Relaxed point defects in Hf3TiN4 (R-3m)

Each is one defect in a periodic cell, named by the atoms that it adds and removes. Nearby atoms may have rearranged, and its site needn't be the most stable one. Unless it was free, the lattice is the bulk crystal's, which may come from another functional.

Nb in place of one Hf atom (Hf26N36NbTi9), relaxed in r2SCAN:
72
Lattice="4.742 8.2133 0 -9.4839 0 0 -1.5807 0.9126 10.2615" pbc="T T T"
Hf -6.363 0.003 -0.001
Nb 0 0 0
Hf -1.558 2.704 0.001
Hf 1.56 2.702 0
Hf -3.184 5.509 -0.001
Hf 0.003 5.474 0.007
Hf 3.182 5.511 0
Hf 1.621 8.21 0.001
N -6.323 1.822 1.326
N -3.163 1.826 1.321
N -4.74 4.565 1.326
N -1.593 4.558 1.311
N 1.59 4.558 1.314
N -0.002 7.314 1.311
N 0.001 1.862 1.359
N -3.129 7.282 1.358
N 3.13 7.281 1.359
Hf -7.914 0.907 2.636
Hf -1.571 0.907 2.63
Hf -6.325 3.652 2.643
Hf -4.743 6.4 2.636
Hf -4.741 0.907 2.655
Hf -3.156 3.653 2.655
Hf -0.002 3.66 2.672
Hf -1.57 6.382 2.665
Hf 1.571 6.385 2.672
N -7.903 2.732 3.915
N -4.742 2.738 3.91
N -1.58 2.728 3.919
N -6.318 5.478 3.915
N -3.169 5.48 3.918
N 0.003 5.474 3.928
N -4.742 8.213 3.915
N -1.588 8.218 3.918
N 1.589 8.218 3.919
Ti -6.317 1.833 5.139
Ti -3.16 1.825 5.134
Ti -0.008 1.811 5.131
Ti -4.745 4.554 5.139
Ti -1.577 4.572 5.123
Ti 1.581 4.563 5.131
Ti -3.162 7.301 5.128
Ti -0.006 7.293 5.123
Ti 3.17 7.315 5.131
N -7.912 0.908 6.342
N -4.734 0.908 6.344
N -1.58 0.912 6.347
N -3.154 3.646 6.344
N -0.005 3.648 6.347
N -6.325 3.652 6.334
N -4.742 6.398 6.342
N 1.58 6.394 6.347
N -1.58 6.388 6.352
Hf -7.894 2.741 7.59
Hf -4.752 2.744 7.596
Hf -1.58 2.726 7.626
Hf -6.32 5.466 7.59
Hf -3.167 5.473 7.607
Hf 0.003 5.474 7.619
Hf -4.752 8.219 7.632
Hf -1.582 8.219 7.607
Hf 1.591 8.218 7.626
N -9.453 1.845 8.902
N -3.193 1.844 8.903
N -7.913 4.568 8.947
N -1.583 4.561 8.936
N -6.324 7.264 8.902
N -3.16 7.3 8.94
N 0.001 7.304 8.936
N -6.321 1.812 8.95
N -4.73 4.568 8.95
Hf -6.326 3.652 10.254

Nb in place of one Ti atom (Hf27N36NbTi8), relaxed in r2SCAN:
72
Lattice="4.742 8.2133 0 -9.4839 0 0 -1.5807 0.9126 10.2615" pbc="T T T"
Hf -9.483 0 0.001
Hf -4.742 2.738 0
Hf 1.582 2.741 0.002
Hf -3.158 5.481 0
Hf -0.001 5.476 -0.001
Hf 3.159 5.472 0.002
Hf -1.584 8.208 0
N -6.324 1.826 1.326
N -3.162 1.825 1.322
N 0.001 1.825 1.325
N -4.744 4.564 1.326
N -1.579 4.564 1.324
N 1.58 4.563 1.327
N -3.163 7.302 1.326
N 0 7.299 1.324
N 3.162 7.299 1.325
Hf -4.738 0.915 2.643
Hf -1.586 0.916 2.647
Hf -3.161 3.645 2.643
Hf -7.903 0.911 2.65
Hf -6.325 3.652 2.657
Hf 0.001 3.651 2.652
Hf -4.74 6.388 2.65
Hf -1.582 6.389 2.651
Hf 1.581 6.386 2.652
N -7.904 2.737 3.919
N -4.743 2.738 3.918
N -1.579 2.739 3.918
N -3.161 5.43 3.901
N -6.322 5.477 3.919
N -0.001 5.476 3.918
N -4.782 8.237 3.901
N -1.541 8.236 3.901
N 1.581 8.212 3.918
Ti -9.482 1.828 5.131
Ti -6.323 1.825 5.131
Ti -3.162 1.825 5.13
Ti -4.742 4.563 5.131
Ti -1.583 4.561 5.13
Ti 1.581 4.563 5.132
Ti -6.324 7.298 5.131
Nb -3.161 7.301 5.131
Ti 0.001 7.304 5.13
N -4.742 0.911 6.343
N -1.58 0.912 6.343
N -6.322 3.65 6.343
N -0.001 3.65 6.343
N -3.16 3.651 6.343
N 1.581 6.39 6.343
N -7.903 0.958 6.361
N -4.781 6.365 6.361
N -1.54 6.365 6.36
Hf -7.903 2.743 7.618
Hf -4.74 2.737 7.604
Hf -1.582 2.737 7.609
Hf -6.327 5.473 7.618
Hf -3.162 5.477 7.611
Hf 0.005 5.473 7.615
Hf -4.741 8.213 7.611
Hf -1.582 8.213 7.611
Hf 1.581 8.215 7.609
N -9.485 1.825 8.937
N -6.321 1.824 8.935
N -3.161 1.825 8.934
N -7.903 4.563 8.94
N -4.74 4.562 8.935
N -1.582 4.563 8.937
N -6.323 7.302 8.937
N -3.16 7.3 8.935
N -0.001 7.302 8.937
Hf -4.74 0.916 10.26
Hf -3.163 3.647 10.26

Nb in place of one N atom (Hf27N35NbTi9), relaxed in r2SCAN:
72
Lattice="4.742 8.2133 0 -9.4839 0 0 -1.5807 0.9126 10.2615" pbc="T T T"
Hf -0.015 5.484 0
Hf -4.734 8.209 0.011
N -6.317 1.827 1.308
N -3.161 1.825 1.313
N -0.005 1.845 1.293
N -1.599 4.546 1.277
N -4.741 4.558 1.308
N 1.599 4.553 1.267
N -3.142 7.289 1.301
N 0.005 7.325 1.277
N 3.141 7.295 1.293
Hf -4.741 0.904 2.626
Hf -6.332 3.656 2.637
Hf -3.153 3.653 2.626
Hf 0.003 3.673 2.578
Hf -1.557 6.375 2.565
Hf 1.563 6.374 2.578
Hf -7.925 0.9 2.668
Hf -1.559 0.9 2.67
Hf -4.742 6.414 2.668
N -4.742 2.738 3.887
N -7.873 2.814 3.883
N -1.61 2.816 3.88
N -6.374 5.411 3.883
N -3.108 5.414 3.875
N -0.001 5.476 3.881
N -1.5 8.198 3.875
N 1.498 8.2 3.88
Nb -4.741 8.213 4.808
Ti 0.002 2.283 5.026
Ti -2.764 7.072 5.019
Ti 2.766 7.07 5.026
Ti -1.58 4.565 5.13
Ti 1.569 4.57 5.123
Ti -0.002 7.299 5.13
Ti -6.287 1.842 5.154
Ti -3.199 1.847 5.157
Ti -4.739 4.524 5.154
N -7.908 0.911 6.314
N -4.74 0.908 6.334
N -1.58 0.912 6.317
N -6.33 3.655 6.328
N -3.156 3.651 6.334
N -4.743 6.392 6.314
N 0 3.723 6.428
N -1.519 6.352 6.432
N 1.517 6.352 6.428
Hf -7.883 2.739 7.629
Hf -4.745 2.74 7.609
Hf -1.598 2.736 7.619
Hf -6.314 5.458 7.629
Hf -3.176 5.461 7.611
Hf 0.002 5.475 7.647
Hf -1.576 8.233 7.611
Hf 1.573 8.229 7.619
Hf -4.742 8.214 7.676
N -9.496 1.837 8.924
N -6.319 1.816 8.933
N -3.152 1.82 8.934
N -4.732 4.564 8.933
N -6.339 7.305 8.924
N -3.146 7.292 8.93
N -7.915 4.569 8.964
N -1.581 4.561 8.967
N 0.001 7.301 8.967
Hf -7.91 0.921 10.234
Hf -4.742 0.932 10.243
Hf -6.315 3.646 10.218
Hf -3.178 3.64 10.243
Hf -4.753 6.39 10.234
Hf -9.474 3.623 10.252
Hf -7.874 6.393 10.252
